Relaxed structures from a DFT study of Si at the Σ13 (320)[001] symmetric tilt grain boundary in fcc Cu

They can include metastable forms and reference structures, such as a clean host or a free molecule. Learned potentials proposed many of the starting structures, and made any amorphous part.

A periodic cell (Cu149Si), relaxed in r2SCAN with the first 24 atoms held:
150
Lattice="5.3635 6.4461 0 -5.3635 6.4461 0 0 0 25.2424" pbc="T T T"
Cu -1.787 2.502 0
Cu 1.788 2.502 0
Cu -3.575 6.273 0
Cu 0 6.273 0
Cu 3.576 6.273 0
Cu 0 8.948 0
Cu -1.787 4.928 1.133
Cu 1.788 4.928 1.133
Cu 0 11.374 1.133
Cu 0 1.008 1.271
Cu -1.787 7.453 1.271
Cu 1.788 7.454 1.271
Cu 0 3.432 1.736
Cu -1.787 9.878 1.736
Cu 1.788 9.878 1.736
Cu 0 3.432 23.506
Cu -1.787 9.878 23.506
Cu 1.788 9.878 23.506
Cu 0 1.008 23.971
Cu -1.787 7.453 23.971
Cu 1.788 7.454 23.971
Cu -1.787 4.928 24.109
Cu 1.788 4.928 24.109
Cu 0 11.374 24.109
Cu -3.576 5.953 2.452
Cu 0 5.952 2.451
Cu 3.576 5.953 2.452
Cu -3.575 8.452 2.716
Cu 0 8.451 2.716
Cu 3.575 8.452 2.716
Cu -1.788 4.429 3.44
Cu 1.788 4.43 3.44
Cu 0 10.875 3.44
Cu 0.001 0.512 3.817
Cu -1.788 6.958 3.816
Cu 1.788 6.957 3.816
Cu -0.001 2.962 4.284
Cu -1.788 9.408 4.283
Cu 1.788 9.408 4.283
Cu -3.575 5.443 4.886
Cu -0.001 5.444 4.885
Cu 3.577 5.444 4.885
Cu -3.576 7.942 5.26
Cu -0.001 7.94 5.259
Cu 3.576 7.941 5.26
Cu -1.788 3.952 5.862
Cu 1.788 3.951 5.858
Cu 0 10.398 5.861
Cu -1.79 6.44 6.31
Cu 1.787 6.44 6.31
Cu 0.002 12.885 6.311
Cu -0.002 2.482 6.764
Cu -1.787 8.929 6.764
Cu 1.788 8.927 6.761
Cu -3.575 4.938 7.364
Cu 0.001 4.938 7.36
Cu 3.575 4.938 7.36
Cu -3.576 7.437 7.734
Cu -0.004 7.432 7.734
Cu 3.577 7.431 7.734
Cu -1.79 3.47 8.346
Cu 1.788 3.47 8.337
Cu 0.003 9.916 8.345
Cu -1.787 5.92 8.807
Cu 1.788 5.918 8.805
Cu -0.001 12.365 8.809
Cu -0.005 2.006 9.184
Cu 1.787 8.437 9.174
Cu -1.783 8.453 9.183
Cu -3.575 4.421 9.899
Cu -0.003 4.43 9.906
Cu 3.579 4.43 9.906
Cu -3.575 6.935 10.159
Cu -0.002 6.928 10.173
Cu 3.578 6.927 10.174
Cu -1.782 3.005 10.92
Cu 1.788 3.007 10.875
Cu -0.007 9.452 10.918
Cu 1.788 5.441 11.346
Cu -1.792 5.42 11.358
Cu 0.006 11.866 11.359
Cu 0.008 1.501 11.488
Cu -1.796 7.948 11.488
Cu 1.787 7.967 11.489
Cu 0.054 3.931 12.622
Cu -3.575 6.606 12.622
Cu -0.001 6.616 12.621
Cu 3.577 6.616 12.622
Cu -1.843 10.379 12.621
Si 1.789 10.408 12.623
Cu 0.009 1.502 13.755
Cu -1.796 7.948 13.755
Cu 1.787 7.97 13.753
Cu -1.792 5.42 13.885
Cu 1.787 5.442 13.897
Cu 0.004 11.867 13.886
Cu -1.78 3.006 14.326
Cu -0.007 9.453 14.325
Cu 1.789 3.008 14.369
Cu -3.575 6.935 15.085
Cu -0.002 6.929 15.07
Cu 3.577 6.929 15.069
Cu -3.575 4.422 15.344
Cu -0.003 4.431 15.338
Cu 3.578 4.431 15.338
Cu -0.004 2.007 16.06
Cu 1.788 8.437 16.07
Cu -1.783 8.452 16.06
Cu -1.786 5.919 16.435
Cu 1.788 5.919 16.439
Cu -0.001 12.366 16.436
Cu -1.791 3.47 16.897
Cu 1.788 3.47 16.906
Cu 0.002 9.916 16.897
Cu -3.575 7.437 17.509
Cu -0.002 7.431 17.509
Cu 3.578 7.433 17.509
Cu -3.576 4.938 17.879
Cu 0 4.937 17.883
Cu 3.574 4.938 17.884
Cu -0.001 2.482 18.479
Cu -1.786 8.928 18.479
Cu 1.787 8.927 18.481
Cu -1.789 6.439 18.933
Cu 1.787 6.44 18.933
Cu 0.001 12.885 18.933
Cu -1.788 3.952 19.381
Cu 1.788 3.951 19.385
Cu 0 10.399 19.381
Cu -3.575 7.942 19.983
Cu 0 7.941 19.983
Cu 3.576 7.941 19.983
Cu -3.576 5.444 20.357
Cu -0.001 5.444 20.357
Cu 3.576 5.445 20.358
Cu 0 2.962 20.959
Cu -1.787 9.408 20.959
Cu 1.787 9.409 20.959
Cu 0 0.513 21.427
Cu -1.788 6.958 21.426
Cu 1.788 6.958 21.427
Cu -1.788 4.429 21.802
Cu 1.788 4.43 21.803
Cu 0 10.876 21.802
Cu -3.575 8.452 22.526
Cu 0.001 8.452 22.526
Cu 3.575 8.452 22.526
Cu -3.575 5.953 22.79
Cu 0 5.953 22.791
Cu 3.576 5.954 22.792

A slab (Cu150Si), relaxed in r2SCAN with the first 24 atoms held:
151
Lattice="5.3635 6.4461 0 -5.3635 6.4461 0 0 0 37.28" pbc="T T F"
Cu 0.001 3.443 16.398
Cu -1.787 9.889 16.398
Cu 1.788 9.889 16.398
Cu 0.001 1.024 16.873
Cu -1.787 7.47 16.873
Cu 1.788 7.47 16.873
Cu -1.787 4.942 17.011
Cu 1.788 4.942 17.011
Cu 0.001 11.388 17.011
Cu -1.787 2.52 18.138
Cu 1.788 2.519 18.138
Cu -3.575 6.287 18.144
Cu 0.001 6.287 18.144
Cu 3.576 6.287 18.144
Cu 0.001 8.966 18.138
Cu -1.787 4.937 19.281
Cu 1.788 4.937 19.281
Cu 0.001 11.383 19.281
Cu 0.001 1.023 19.424
Cu -1.787 7.469 19.424
Cu 1.788 7.469 19.424
Cu 0.001 3.444 19.907
Cu -1.787 9.89 19.907
Cu 1.788 9.89 19.907
Si -1.786 10.326 6.142
Cu -1.786 7.962 6.441
Cu -0.043 1.459 6.491
Cu 1.835 7.905 6.492
Cu 1.87 5.425 6.871
Cu -1.786 5.488 6.926
Cu -0.079 11.871 6.871
Cu 1.739 2.964 7.31
Cu 0.053 9.41 7.31
Cu -1.786 2.992 7.359
Cu -3.596 6.921 7.792
Cu 0.024 6.922 7.793
Cu 3.577 6.954 7.87
Cu -3.575 4.466 8.273
Cu 0.003 4.466 8.273
Cu 3.577 4.478 8.445
Cu 0.002 2 8.853
Cu -1.786 8.437 8.855
Cu 1.789 8.446 8.854
Cu -1.786 5.968 9.324
Cu 1.772 5.963 9.349
Cu 0.019 12.409 9.35
Cu -1.787 3.482 9.818
Cu 1.77 3.474 9.819
Cu 0.02 9.92 9.819
Cu -3.571 7.452 10.335
Cu -0.003 7.451 10.335
Cu 3.577 7.441 10.356
Cu -3.564 4.964 10.794
Cu -0.009 4.963 10.793
Cu 3.576 4.969 10.844
Cu -0.003 2.48 11.33
Cu -1.787 8.937 11.329
Cu 1.793 8.927 11.331
Cu -5.352 6.457 11.83
Cu -1.786 6.463 11.809
Cu 1.778 6.457 11.83
Cu -1.787 3.96 12.284
Cu 1.78 3.962 12.279
Cu 0.009 10.409 12.279
Cu 3.577 7.946 12.849
Cu -3.574 7.95 12.848
Cu -0.001 7.951 12.847
Cu -3.565 5.46 13.261
Cu -0.008 5.461 13.261
Cu 3.576 5.468 13.278
Cu 0 2.97 13.832
Cu -1.787 9.422 13.832
Cu 1.79 9.416 13.831
Cu 0.004 0.527 14.325
Cu -1.788 6.975 14.316
Cu 1.785 6.973 14.324
Cu -1.787 4.437 14.707
Cu 1.785 4.443 14.699
Cu 0.004 10.889 14.699
Cu -3.574 8.465 15.409
Cu -0.001 8.465 15.41
Cu 3.576 8.461 15.408
Cu -3.573 5.969 15.692
Cu -0.003 5.969 15.692
Cu 3.576 5.969 15.699
Cu -3.575 5.97 20.595
Cu 0 5.969 20.596
Cu 3.576 5.97 20.597
Cu -3.575 8.465 20.885
Cu 0.001 8.465 20.885
Cu 3.576 8.465 20.881
Cu -1.787 4.445 21.593
Cu 1.789 4.445 21.594
Cu 0.001 10.89 21.593
Cu 0.001 0.53 21.972
Cu -1.787 6.976 21.972
Cu 1.789 6.976 21.972
Cu 0.001 2.977 22.46
Cu -1.787 9.422 22.46
Cu 1.79 9.423 22.46
Cu -3.574 5.467 23.027
Cu 0.001 5.467 23.028
Cu 3.577 5.467 23.029
Cu -3.574 7.956 23.444
Cu 0.002 7.956 23.444
Cu 3.577 7.957 23.443
Cu -1.787 3.969 24.017
Cu 1.789 3.97 24.017
Cu 0.001 10.416 24.017
Cu 0.001 0.02 24.469
Cu -1.787 6.466 24.469
Cu 1.789 6.465 24.469
Cu 0.001 2.493 24.96
Cu -1.787 8.938 24.96
Cu 1.789 8.939 24.96
Cu -3.575 4.971 25.486
Cu 0.001 4.971 25.487
Cu 3.577 4.971 25.489
Cu -3.574 7.46 25.947
Cu 0.001 7.46 25.946
Cu 3.577 7.46 25.946
Cu -1.787 3.484 26.483
Cu 1.789 3.485 26.483
Cu 0.001 9.93 26.483
Cu -1.787 5.969 26.954
Cu 1.79 5.97 26.953
Cu 0.002 12.416 26.954
Cu 0.002 2.011 27.443
Cu -1.786 8.457 27.443
Cu 1.789 8.457 27.442
Cu -3.574 4.482 27.95
Cu 0.002 4.482 27.95
Cu 3.578 4.482 27.952
Cu -3.574 6.98 28.417
Cu 0.002 6.979 28.416
Cu 3.578 6.98 28.416
Cu -1.786 2.982 29
Cu 1.791 2.983 29
Cu 0.002 9.429 29
Cu -1.786 5.468 29.465
Cu 1.79 5.469 29.464
Cu 0.003 11.915 29.464
Cu 0.003 1.516 29.917
Cu -1.786 7.962 29.917
Cu 1.79 7.962 29.916
Cu 0.002 3.998 30.353
Cu -1.785 10.444 30.354
Cu 1.79 10.444 30.353
Cu -3.574 6.476 30.773
Cu 0.001 6.476 30.772
Cu 3.578 6.478 30.772

A slab (Cu149Si), relaxed in r2SCAN with the first 24 atoms held:
150
Lattice="5.3635 6.4461 0 -5.3635 6.4461 0 0 0 37.28" pbc="T T F"
Cu 0.001 3.443 16.398
Cu -1.787 9.889 16.398
Cu 1.788 9.889 16.398
Cu 0.001 1.024 16.873
Cu -1.787 7.47 16.873
Cu 1.788 7.47 16.873
Cu -1.787 4.942 17.011
Cu 1.788 4.942 17.011
Cu 0.001 11.388 17.011
Cu -1.787 2.52 18.138
Cu 1.788 2.519 18.138
Cu -3.575 6.287 18.144
Cu 0.001 6.287 18.144
Cu 3.576 6.287 18.144
Cu 0.001 8.966 18.138
Cu -1.787 4.937 19.281
Cu 1.788 4.937 19.281
Cu 0.001 11.383 19.281
Cu 0.001 1.023 19.424
Cu -1.787 7.469 19.424
Cu 1.788 7.469 19.424
Cu 0.001 3.444 19.907
Cu -1.787 9.89 19.907
Cu 1.788 9.89 19.907
Cu 0.002 1.497 6.511
Cu -1.785 7.943 6.51
Cu 1.79 7.943 6.509
Cu -1.785 5.474 6.938
Cu 1.789 5.475 6.939
Cu 0.002 11.92 6.938
Cu -1.786 2.986 7.359
Cu 1.79 2.987 7.359
Cu 0.002 9.433 7.358
Cu -3.573 6.944 7.829
Cu 0.002 6.944 7.829
Cu 3.577 6.944 7.829
Cu -3.574 4.456 8.28
Cu 0.002 4.456 8.282
Cu 3.578 4.456 8.281
Cu 0.002 2.006 8.866
Cu -1.786 8.452 8.866
Cu 1.79 8.452 8.865
Cu -1.786 5.961 9.346
Cu 1.79 5.961 9.347
Cu 0.002 12.407 9.346
Cu -1.786 3.485 9.825
Cu 1.79 3.485 9.824
Cu 0.002 9.931 9.824
Cu -3.574 7.449 10.347
Cu 0.001 7.449 10.347
Cu 3.577 7.449 10.347
Cu -3.574 4.962 10.795
Cu 0.001 4.962 10.797
Cu 3.577 4.963 10.796
Cu 0.001 2.486 11.333
Cu -1.786 8.933 11.333
Cu 1.789 8.932 11.332
Cu 0.001 0.012 11.823
Cu -1.787 6.458 11.823
Cu 1.789 6.458 11.824
Cu -1.787 3.963 12.285
Cu 1.789 3.963 12.284
Cu 0.001 10.409 12.285
Cu -3.574 7.95 12.851
Cu 0.001 7.95 12.85
Cu 3.577 7.95 12.85
Cu -3.574 5.46 13.257
Cu 0.001 5.46 13.258
Cu 3.577 5.46 13.258
Cu 0.002 2.971 13.833
Cu -1.787 9.417 13.833
Cu 1.789 9.417 13.833
Cu 0.001 0.526 14.319
Cu -1.787 6.972 14.319
Cu 1.789 6.972 14.32
Cu -1.786 4.44 14.704
Cu 1.79 4.44 14.703
Cu 0.001 10.886 14.704
Cu -3.575 8.463 15.412
Cu 0.001 8.463 15.411
Cu 3.576 8.463 15.412
Cu -3.575 5.968 15.69
Cu 0 5.968 15.691
Cu 3.577 5.968 15.691
Cu -3.575 5.971 20.593
Cu 0 5.969 20.596
Cu 3.576 5.97 20.595
Cu -3.575 8.464 20.888
Cu 0.001 8.465 20.885
Cu 3.575 8.465 20.883
Cu -1.788 4.443 21.593
Cu 1.788 4.444 21.593
Cu 0.001 10.89 21.593
Cu -0.001 0.532 21.973
Cu -1.786 6.977 21.973
Cu 1.788 6.978 21.973
Cu 0.001 2.976 22.46
Cu -1.787 9.422 22.459
Cu 1.788 9.423 22.469
Cu -3.575 5.471 23.019
Cu 0.002 5.468 23.025
Cu 3.575 5.468 23.025
Cu -3.574 7.954 23.448
Cu 0.002 7.957 23.446
Cu 3.575 7.958 23.445
Cu -1.784 3.97 24.016
Cu 1.789 3.968 24.014
Cu -0.002 10.415 24.015
Cu -0.002 0.02 24.471
Cu -1.784 6.467 24.471
Cu 1.789 6.468 24.47
Cu 0.002 2.49 24.96
Cu -1.789 8.936 24.96
Cu 1.79 8.941 24.975
Cu -3.575 4.971 25.471
Cu 0.004 4.971 25.482
Cu 3.573 4.971 25.483
Cu -3.575 7.452 25.954
Cu 0.002 7.462 25.953
Cu 3.576 7.461 25.953
Cu -1.778 3.478 26.485
Cu 1.789 3.479 26.477
Cu -0.007 9.925 26.485
Cu -1.778 5.968 26.955
Cu 1.789 5.974 26.953
Cu -0.007 12.413 26.954
Cu 0.002 2.006 27.451
Cu -1.787 8.453 27.45
Cu 1.789 8.454 27.462
Cu -3.574 4.487 27.906
Cu 0.013 4.483 27.947
Cu 3.565 4.484 27.946
Cu -3.574 6.968 28.42
Cu 0 6.987 28.427
Cu 3.579 6.988 28.427
Cu -1.761 2.985 29.029
Cu 1.79 2.982 28.981
Cu -0.023 9.432 29.027
Cu -1.766 5.44 29.473
Cu 1.79 5.514 29.459
Cu -0.019 11.887 29.472
Cu 0.045 1.495 29.926
Cu -1.828 7.941 29.926
Cu 1.789 8.03 29.992
Si 1.79 10.439 30.267
Cu 0.066 4.002 30.36
Cu -1.849 10.449 30.36
Cu -3.574 6.339 30.788
Cu 0.002 6.494 30.776
Cu 3.577 6.494 30.775

A slab (Cu149Si), relaxed in r2SCAN with the first 24 atoms held:
150
Lattice="5.3635 6.4461 0 -5.3635 6.4461 0 0 0 37.28" pbc="T T F"
Cu 0.001 3.443 16.398
Cu -1.787 9.889 16.398
Cu 1.788 9.889 16.398
Cu 0.001 1.024 16.873
Cu -1.787 7.47 16.873
Cu 1.788 7.47 16.873
Cu -1.787 4.942 17.011
Cu 1.788 4.942 17.011
Cu 0.001 11.388 17.011
Cu -1.787 2.52 18.138
Cu 1.788 2.519 18.138
Cu -3.575 6.287 18.144
Cu 0.001 6.287 18.144
Cu 3.576 6.287 18.144
Cu 0.001 8.966 18.138
Cu -1.787 4.937 19.281
Cu 1.788 4.937 19.281
Cu 0.001 11.383 19.281
Cu 0.001 1.023 19.424
Cu -1.787 7.469 19.424
Cu 1.788 7.469 19.424
Cu 0.001 3.444 19.907
Cu -1.787 9.89 19.907
Cu 1.788 9.89 19.907
Cu 0.032 1.522 6.511
Cu -1.817 7.97 6.512
Si 1.789 7.887 6.605
Cu -1.818 5.477 6.94
Cu 1.789 5.503 6.908
Cu 0.033 11.923 6.94
Cu -1.853 2.962 7.319
Cu 0.07 9.408 7.32
Cu 1.789 3.011 7.364
Cu -0.022 6.939 7.816
Cu 3.6 6.939 7.816
Cu -3.574 6.957 7.843
Cu -0.021 4.442 8.251
Cu 3.601 4.441 8.251
Cu -3.574 4.464 8.314
Cu -0.005 2.013 8.867
Cu 1.79 8.448 8.94
Cu -1.78 8.459 8.867
Cu -1.789 5.961 9.349
Cu 1.79 5.957 9.329
Cu 0.005 12.406 9.348
Cu -1.781 3.486 9.825
Cu 1.789 3.494 9.815
Cu -0.005 9.932 9.825
Cu -3.575 7.454 10.35
Cu -0.008 7.445 10.352
Cu 3.586 7.445 10.351
Cu -3.574 4.96 10.805
Cu 0.005 4.967 10.787
Cu 3.573 4.966 10.787
Cu 0.006 2.49 11.335
Cu -1.791 8.935 11.334
Cu 1.789 8.938 11.366
Cu 0.003 0.012 11.827
Cu -1.789 6.458 11.827
Cu 1.79 6.462 11.815
Cu -1.779 3.966 12.285
Cu 1.789 3.966 12.28
Cu -0.007 10.411 12.284
Cu -3.575 7.95 12.853
Cu -0.003 7.951 12.853
Cu 3.581 7.952 12.853
Cu -3.574 5.458 13.262
Cu 0.004 5.461 13.26
Cu 3.575 5.462 13.259
Cu 0.004 2.972 13.836
Cu -1.79 9.418 13.836
Cu 1.789 9.423 13.849
Cu 0.001 0.526 14.322
Cu -1.787 6.972 14.322
Cu 1.789 6.974 14.317
Cu -1.783 4.44 14.704
Cu 1.789 4.441 14.703
Cu -0.002 10.887 14.704
Cu -3.575 8.463 15.412
Cu -0.001 8.463 15.41
Cu 3.577 8.463 15.411
Cu -3.575 5.966 15.691
Cu 0.001 5.967 15.693
Cu 3.575 5.967 15.693
Cu -3.575 5.969 20.596
Cu 0 5.969 20.596
Cu 3.577 5.968 20.596
Cu -3.575 8.465 20.882
Cu 0.001 8.464 20.884
Cu 3.576 8.464 20.884
Cu -1.787 4.444 21.593
Cu 1.789 4.444 21.592
Cu 0.001 10.89 21.593
Cu 0.001 0.529 21.971
Cu -1.787 6.976 21.972
Cu 1.789 6.975 21.971
Cu 0.002 2.975 22.459
Cu -1.787 9.421 22.459
Cu 1.789 9.422 22.458
Cu -3.574 5.465 23.027
Cu 0.002 5.465 23.027
Cu 3.577 5.465 23.028
Cu -3.574 7.955 23.442
Cu 0.002 7.955 23.444
Cu 3.578 7.955 23.444
Cu -1.786 3.968 24.016
Cu 1.789 3.968 24.015
Cu 0.002 10.414 24.015
Cu 0.002 0.018 24.468
Cu -1.786 6.464 24.468
Cu 1.789 6.464 24.467
Cu 0.002 2.49 24.959
Cu -1.787 8.937 24.959
Cu 1.789 8.937 24.958
Cu -3.574 4.969 25.485
Cu 0.002 4.969 25.486
Cu 3.577 4.969 25.486
Cu -3.574 7.458 25.944
Cu 0.002 7.458 25.945
Cu 3.578 7.458 25.945
Cu -1.786 3.482 26.481
Cu 1.79 3.482 26.481
Cu 0.002 9.928 26.481
Cu -1.786 5.967 26.952
Cu 1.79 5.967 26.951
Cu 0.002 12.413 26.952
Cu 0.002 2.008 27.441
Cu -1.786 8.455 27.441
Cu 1.79 8.455 27.44
Cu -3.573 4.479 27.949
Cu 0.002 4.479 27.949
Cu 3.578 4.479 27.949
Cu -3.573 6.977 28.414
Cu 0.002 6.977 28.415
Cu 3.578 6.977 28.414
Cu -1.785 2.98 28.998
Cu 1.791 2.98 28.998
Cu 0.003 9.426 28.998
Cu -1.785 5.466 29.462
Cu 1.79 5.466 29.462
Cu 0.003 11.912 29.462
Cu 0.003 1.513 29.914
Cu -1.785 7.96 29.914
Cu 1.79 7.96 29.914
Cu -1.785 10.442 30.35
Cu 0.003 3.995 30.351
Cu 1.791 10.441 30.351
Cu -3.573 6.475 30.77
Cu 0.002 6.474 30.77
Cu 3.578 6.475 30.769

A slab (Cu149Si), relaxed in r2SCAN with the first 24 atoms held:
150
Lattice="5.3635 6.4461 0 -5.3635 6.4461 0 0 0 37.28" pbc="T T F"
Cu 0.001 3.443 16.398
Cu -1.787 9.889 16.398
Cu 1.788 9.889 16.398
Cu 0.001 1.024 16.873
Cu -1.787 7.47 16.873
Cu 1.788 7.47 16.873
Cu -1.787 4.942 17.011
Cu 1.788 4.942 17.011
Cu 0.001 11.388 17.011
Cu -1.787 2.52 18.138
Cu 1.788 2.519 18.138
Cu -3.575 6.287 18.144
Cu 0.001 6.287 18.144
Cu 3.576 6.287 18.144
Cu 0.001 8.966 18.138
Cu -1.787 4.937 19.281
Cu 1.788 4.937 19.281
Cu 0.001 11.383 19.281
Cu 0.001 1.023 19.424
Cu -1.787 7.469 19.424
Cu 1.788 7.469 19.424
Cu 0.001 3.444 19.907
Cu -1.787 9.89 19.907
Cu 1.788 9.89 19.907
Cu 0.002 1.498 6.509
Cu -1.786 7.944 6.509
Cu 1.79 7.944 6.508
Cu -1.786 5.476 6.938
Cu 1.789 5.476 6.939
Cu 0.001 11.922 6.938
Cu -1.786 2.987 7.359
Cu 1.789 2.987 7.359
Cu 0.002 9.434 7.359
Cu -3.574 6.945 7.828
Cu 0.002 6.946 7.828
Cu 3.577 6.945 7.828
Cu -3.574 4.457 8.281
Cu 0.002 4.457 8.282
Cu 3.577 4.457 8.281
Cu 0.002 2.007 8.866
Cu -1.786 8.453 8.866
Cu 1.79 8.453 8.865
Cu -1.786 5.962 9.346
Cu 1.79 5.962 9.347
Cu 0.002 12.408 9.346
Cu -1.787 3.485 9.824
Cu 1.789 3.485 9.824
Cu 0.001 9.931 9.824
Cu -3.575 7.45 10.346
Cu 0.001 7.45 10.346
Cu 3.577 7.45 10.346
Cu -3.575 4.963 10.797
Cu 0.001 4.963 10.797
Cu 3.577 4.963 10.797
Cu 0.001 2.487 11.333
Cu -1.787 8.933 11.333
Cu 1.789 8.933 11.332
Cu 0.001 0.013 11.824
Cu -1.787 6.459 11.823
Cu 1.789 6.459 11.824
Cu -1.787 3.963 12.285
Cu 1.789 3.963 12.284
Cu 0.001 10.409 12.284
Cu -3.575 7.951 12.85
Cu 0.001 7.951 12.849
Cu 3.576 7.951 12.85
Cu -3.575 5.461 13.259
Cu 0.001 5.461 13.259
Cu 3.577 5.461 13.259
Cu 0.001 2.971 13.833
Cu -1.787 9.418 13.833
Cu 1.789 9.418 13.833
Cu 0.001 0.527 14.32
Cu -1.787 6.973 14.32
Cu 1.789 6.972 14.32
Cu -1.786 4.44 14.703
Cu 1.789 4.44 14.704
Cu 0.001 10.886 14.704
Cu -3.575 8.464 15.411
Cu 0 8.463 15.409
Cu 3.576 8.463 15.41
Cu -3.575 5.968 15.692
Cu 0.001 5.968 15.692
Cu 3.577 5.968 15.692
Cu -3.575 5.97 20.595
Cu 0.001 5.969 20.597
Cu 3.576 5.97 20.596
Cu -3.575 8.466 20.88
Cu 0.002 8.466 20.878
Cu 3.575 8.466 20.878
Cu -1.787 4.443 21.594
Cu 1.788 4.446 21.592
Cu 0 10.89 21.594
Cu 0.001 0.531 21.97
Cu -1.789 6.976 21.97
Cu 1.788 6.978 21.976
Cu 0.001 2.978 22.458
Cu -1.788 9.423 22.458
Cu 1.788 9.422 22.468
Cu -3.575 5.463 23.023
Cu 0 5.469 23.029
Cu 3.577 5.468 23.029
Cu -3.575 7.958 23.441
Cu -0.002 7.959 23.435
Cu 3.58 7.96 23.434
Cu -1.786 3.968 24.02
Cu 1.788 3.972 24.012
Cu 0.001 10.414 24.02
Cu 0.008 0.019 24.465
Cu -1.794 6.465 24.465
Cu 1.789 6.467 24.471
Cu 0.005 2.495 24.958
Cu -1.79 8.941 24.958
Cu 1.789 8.934 24.975
Cu -3.574 4.963 25.489
Cu -0.005 4.972 25.489
Cu 3.583 4.972 25.49
Cu -3.575 7.459 25.947
Cu -0.006 7.459 25.927
Cu 3.584 7.459 25.927
Cu -1.789 3.478 26.498
Cu 1.789 3.49 26.479
Cu 0.003 9.924 26.498
Cu 1.789 5.961 26.945
Cu -1.791 5.968 26.953
Cu 0.006 12.414 26.953
Cu 0.009 2.013 27.443
Cu -1.794 8.46 27.442
Cu 1.789 8.45 27.462
Cu -3.575 4.491 27.962
Cu -0.011 4.482 27.955
Cu 3.589 4.482 27.955
Cu -3.574 6.976 28.422
Cu -0.008 6.989 28.383
Cu 3.587 6.989 28.383
Cu -1.771 2.964 29.038
Cu 1.79 3.011 28.989
Cu -0.013 9.411 29.037
Cu 1.79 5.494 29.447
Cu -1.775 5.471 29.482
Cu -0.009 11.918 29.481
Cu 0.053 1.522 29.924
Cu -1.837 7.969 29.923
Si 1.788 7.988 29.916
Cu 0.019 4.032 30.362
Cu 1.79 10.387 30.375
Cu -1.804 10.479 30.361
Cu 0.034 6.564 30.746
Cu 3.544 6.565 30.746
Cu -3.574 6.42 30.782
